Relaxed surfaces of AlNH3O4P (P3)

Miller indices refer to the conventional cell with roughly a = 5.0 Å, c = 5.2 Å. A slab's termination, or an adsorbate's site, needn't be the most stable one. Unless it was free, the lattice is the bulk crystal's, which may come from another functional.

A (10-12) slab (5 Al, 15 H, 5 N, 20 O and 5 P atoms), relaxed in r2SCAN+D4 with the first 20 atoms held:
50
Lattice="4.9284 0 0 0 10.1344 0 0 0 26.7479" pbc="T T F"
O 0 2.384 11.561
O 1.893 5.992 11.72
H 0.001 0.499 12.107
N 0 9.623 12.315
O 4.076 4.474 12.691
P 0 3.194 12.828
H 0.834 9.415 12.886
H 4.093 9.417 12.885
Al 2.464 5.002 13.012
O 1.424 3.641 13.224
O 2.464 8.923 13.862
O 4.357 2.397 14.02
H 2.466 7.038 14.407
N 2.464 6.027 14.616
O 1.612 0.879 14.991
P 2.464 9.734 15.128
H 1.629 5.822 15.186
H 3.298 5.82 15.187
Al 0 1.406 15.313
O 3.888 0.046 15.525
O 0.538 8.908 7.333
O 4.414 1.169 7.538
P 0.382 0.009 8.069
O 1.643 0.662 8.673
Al 3.242 1.177 8.826
H 2.999 3.744 9.173
O 2.519 5.815 9.299
O 4.368 9.959 9.489
N 3.011 2.86 9.706
H 2.12 2.857 10.206
O 1.463 7.977 10.258
H 3.753 2.951 10.424
P 2.397 6.733 10.438
Al 4.855 8.623 10.63
O 3.726 7.394 10.912
O 1.866 8.993 16.367
N 0.207 2.381 16.952
H 4.672 3.364 17.03
O 3.843 7.19 16.985
H 1.199 2.563 17.087
O 1.155 6.22 17.111
O 4.076 4.716 17.159
Al 2.204 7.586 17.303
P 4.631 6.017 17.68
H 4.836 1.856 17.767
O 4.621 6.256 19.174
N 2.108 7.735 19.235
H 1.248 7.212 19.502
H 2.944 7.198 19.534
H 2.118 8.631 19.704

A (10-11) slab (4 Al, 12 H, 4 N, 16 O and 4 P atoms), relaxed in r2SCAN+D4 with the first 16 atoms held:
40
Lattice="4.9284 0 0 2.4642 6.9321 0 0 0 26.3249" pbc="T T F"
O 1.612 0.652 10.695
Al 4.928 1.256 10.824
P 4.928 6.422 11.249
O 3.888 0.042 11.475
H 4.93 3.64 11.464
N 4.928 2.756 11.995
H 5.762 2.749 12.603
H 4.093 2.751 12.601
O 4.357 6.065 12.638
O 2.464 2.609 13.686
O 6.54 4.956 14.059
Al 4.928 5.56 14.187
P 2.464 3.794 14.613
H 2.466 1.012 14.827
O 3.888 4.347 14.838
N 2.464 0.128 15.359
O 4.233 2.518 6.972
O 0.198 0.119 7.463
P 5.129 1.545 7.784
O 1.57 2.183 7.992
H 2.755 5.367 8.21
Al 3.087 2.886 8.265
N 2.811 4.616 8.921
O 4.324 1.864 9.222
H 1.945 4.726 9.468
H 3.631 4.914 9.534
O 4.98 5.248 10.29
H 1.591 0.187 15.926
H 3.367 0.19 15.915
O 1.924 3.422 15.991
O 4.86 0.598 16.326
Al 2.346 2.883 17.621
P 4.837 1.102 17.769
O 4.002 2.462 17.822
O 1.349 1.586 18.126
H 1.952 5.391 18.591
O 4.337 0.094 18.751
H 5.725 4.245 18.838
N 1.809 4.348 18.764
H 2.15 4.2 19.711

A (01-11) slab (8 Al, 24 H, 8 N, 32 O and 8 P atoms), relaxed in r2SCAN+D4 with the first 32 atoms held:
80
Lattice="7.3571 0 0 3.3015 9.2875 0 0 0 27.3728" pbc="T T F"
P 4.543 1 11.584
P 6.194 5.644 11.584
N 2.739 4.257 11.959
N 4.39 8.901 11.959
H 1.921 0.203 12.111
H 3.014 3.274 12.112
H 3.571 4.847 12.111
H 4.665 7.918 12.112
O 5.923 1.116 12.266
O 7.574 5.76 12.266
O 3.426 1.397 12.51
O 5.077 6.041 12.51
Al 7.032 0.116 13.131
Al 8.683 4.759 13.131
O 7.888 3.331 13.686
O 9.539 7.975 13.686
H 4.104 1.155 14.336
H 5.755 5.799 14.336
O 7.7 0.983 14.466
O 9.35 5.626 14.466
P 7.844 2.442 14.948
P 9.495 7.086 14.948
N 4.39 1.055 15.322
N 6.04 5.699 15.322
H 4.665 0.072 15.476
H 5.222 1.645 15.474
H 6.315 4.716 15.476
H 6.873 6.289 15.474
O 1.867 2.558 15.63
O 3.518 7.201 15.63
O 6.728 2.839 15.874
O 8.378 7.483 15.874
O 2.573 5.601 7.32
H 7.417 7.891 7.284
O 3.325 8.596 7.361
H 6.711 2.709 7.749
H 8.844 8.312 7.946
H 8.402 6.785 7.952
N 8.001 7.728 8.103
P 3.07 5.454 8.697
P 3.882 8.396 8.71
N 6.833 2.785 8.756
O 5.435 8.586 8.836
H 7.65 3.387 8.9
O 4.322 4.508 8.863
H 7.083 1.83 9.082
O 3.629 6.884 9.276
Al 6.854 7.996 9.634
O 2.006 4.998 9.695
O 7.306 0.029 9.763
Al 5.299 3.421 9.755
O 6.308 6.506 10.334
O 4.569 1.971 10.38
H 2.412 4.505 10.886
H 3.947 9.071 10.94
O 7.606 8.883 10.984
O 6.029 4.175 11.153
Al 4.652 6.272 16.439
Al 3.063 1.669 16.492
O 3.714 5.128 17.317
H 6.992 2.744 17.427
H 8.512 7.575 17.438
O 2.923 0.295 17.69
O 3.905 2.707 17.71
O 5.389 7.244 17.678
P 3.403 4.123 18.398
P 5.152 8.559 18.404
O 3.784 9.108 18.443
N 7.015 2.619 18.483
N 8.623 7.738 18.494
H 7.411 1.681 18.631
H 9.595 8.064 18.6
H 7.71 3.294 18.825
O 2.009 4.111 18.863
H 8.549 6.819 18.926
Al 5.245 2.571 19.081
Al 7.453 9.073 19.147
O 4.51 4.113 19.499
O 5.927 8.445 19.747
O 4.953 1.088 19.809
